Relaxed surfaces of CuFeO3 (R-3)

Miller indices refer to the conventional cell with roughly a = 4.9 Å, c = 13.5 Å. A slab's termination, or an adsorbate's site, needn't be the most stable one. Unless it was free, the lattice is the bulk crystal's, which may come from another functional.

A (0001) slab (6 Cu, 6 Fe and 18 O atoms, net moment 18 μB), relaxed in r2SCAN:
30
Lattice="4.9564 0 0 -2.4782 4.2924 0 0 0 27.3745" pbc="T T F"
Cu 0 0 7.8
O -0.895 1.592 8.105
O 1.547 2.722 8.105
O -0.652 4.272 8.105
Fe 0 2.862 8.994
Fe 2.478 1.431 9.272
O 0.792 1.575 10.263
O -1.51 2.819 10.263
O 0.718 4.191 10.263
Cu 0 0 11.218
Cu 0 2.862 11.647
O 1.518 0.027 12.558
O 4.174 1.301 12.558
O 1.742 2.964 12.558
Fe 2.478 1.431 13.389
Fe 0 0 13.985
O 3.26 0.13 14.816
O 0.96 1.404 14.816
O 3.214 2.759 14.816
Cu 0 2.862 15.727
Cu 2.478 1.431 16.156
O -0.718 1.532 17.112
O 1.51 2.904 17.112
O -0.792 4.148 17.112
Fe 0 0 18.102
Fe 0 2.862 18.38
O 0.652 1.452 19.27
O -1.547 3.002 19.27
O 0.895 4.132 19.27
Cu 2.478 1.431 19.575

A (01-12) slab (6 Cu, 6 Fe and 18 O atoms, net moment 18 μB), relaxed in r2SCAN:
30
Lattice="4.9564 0 0 0 5.364 0 0 0 23.6477" pbc="T T F"
O 1.535 1.149 7.132
O 0.758 3.751 7.099
Cu 2.4 4.701 7.419
Fe 0.103 2.097 7.533
O 3.982 0.601 8.039
O 3.452 3.149 8.056
Fe 2.491 1.685 8.923
Cu 0.006 4.388 8.855
O 0.803 2.535 9.357
O 1.708 5.246 9.444
O 3.237 1.674 10.683
O 4.174 4.387 10.707
Cu 4.954 2.54 11.127
Fe 2.477 5.147 11.1
O 1.525 3.668 11.788
O 0.953 0.974 11.86
Cu 2.48 2.102 12.521
Fe 0.001 4.859 12.548
O 3.26 0.255 12.941
O 4.198 2.968 12.964
O 0.771 4.76 14.204
O 1.675 2.107 14.291
Fe 4.943 2.957 14.725
Cu 2.472 0.254 14.793
O 3.982 1.493 15.592
O 3.453 4.042 15.609
Fe 2.375 2.546 16.114
Cu 0.078 5.305 16.229
O 1.72 0.891 16.548
O 0.944 3.493 16.516

A (01-15) slab (10 Cu, 10 Fe and 30 O atoms, net moment 30 μB), relaxed in r2SCAN:
50
Lattice="4.9564 0 0 2.4782 8.4713 0 0 0 25.3566" pbc="T T F"
O 2.115 4.774 7.065
O 3.276 7.909 7.51
Cu 4.891 1.082 7.689
Fe 2.44 6.328 7.778
O 4.145 2.779 7.942
O 5.74 6.837 8.232
Fe 2.537 3.514 8.444
O 1.613 1.87 8.521
Cu 2.435 0.08 8.563
O 3.35 5.423 9.116
O 4.127 0.656 9.435
O 5.999 4.23 9.707
Fe 4.968 2.623 9.806
Cu 5.035 5.983 9.848
O 4.151 7.734 10.395
O 3.303 3.157 10.486
Cu 2.527 4.947 10.9
Fe 7.394 8.355 10.939
O 6.516 6.686 10.982
O 0.738 1.72 11.351
O 4.258 5.522 11.702
O 3.417 0.591 12.139
Cu 2.479 2.328 12.098
Fe 4.906 7.439 12.154
O 1.707 4.137 12.487
O 3.25 7.999 12.87
O 4.018 3.074 13.218
Fe 5.007 4.697 13.202
Cu 4.956 1.337 13.259
O 5.655 6.614 13.655
O 1.74 1.945 14.005
Fe 2.519 3.781 14.417
O 3.397 5.449 14.375
Cu 2.429 7.189 14.457
O 4.132 0.508 14.871
O 5.762 4.402 14.962
Cu 4.877 6.153 15.508
Fe 2.467 1.042 15.551
O 3.914 7.906 15.65
O 3.308 3.008 15.922
O 6.563 6.712 16.241
O 0.865 1.795 16.835
Cu 4.999 3.585 16.794
Fe 4.898 0.15 16.913
O 4.173 5.299 17.124
O 3.289 0.886 17.415
Fe 2.517 5.807 17.579
Cu 2.544 2.582 17.668
O 1.681 4.227 17.847
O 2.841 7.362 18.292

A (2-1-13) slab (10 Cu, 10 Fe and 30 O atoms, net moment 34 μB), relaxed in r2SCAN:
50
Lattice="5.364 0 0 2.2899 8.2738 0 0 0 25.1949" pbc="T T F"
O 3.586 4.948 7.633
Cu 2.201 6.166 7.864
O 3.565 7.427 7.888
O 6.178 4.958 8.032
O 2.036 2.529 8.271
Fe 3.726 3.141 8.292
Fe 4.799 6.193 8.25
O 6.237 7.326 8.318
O 4.868 1.768 8.641
Cu 1.272 0.991 9.071
Cu 1.341 3.901 9.526
O 3.754 3.519 10.168
O 4.564 6.262 10.204
O 2.881 0.593 10.297
Fe 6.33 7.237 10.334
O 0.197 0.022 10.504
Fe 4.398 1.764 10.569
O 1.738 5.471 10.718
O 0.945 2.574 10.805
Cu 3.63 4.956 11.384
Cu 4.038 7.794 11.565
O 5.868 7.269 12.305
O 4.487 1.852 12.496
O 5.206 4.418 12.5
Fe 0.988 2.703 12.562
Fe 6.666 5.57 12.633
O 2.448 3.855 12.695
O 3.167 6.421 12.699
O 1.786 1.005 12.89
Cu 3.616 0.48 13.63
Cu 4.024 3.318 13.81
O 6.709 5.7 14.389
O 5.916 2.803 14.477
Fe 3.256 6.509 14.625
O 7.457 8.251 14.691
Fe 1.324 1.037 14.861
O 4.773 7.68 14.898
O 3.09 2.012 14.99
O 3.899 4.755 15.027
Cu 6.312 4.373 15.669
Cu 6.382 7.282 16.124
O 2.786 6.506 16.554
O 1.417 0.948 16.877
Fe 2.855 2.081 16.945
Fe 3.928 5.132 16.903
O 5.618 5.744 16.924
O 1.476 3.316 17.163
O 4.089 0.847 17.307
Cu 5.453 2.108 17.33
O 4.068 3.326 17.562
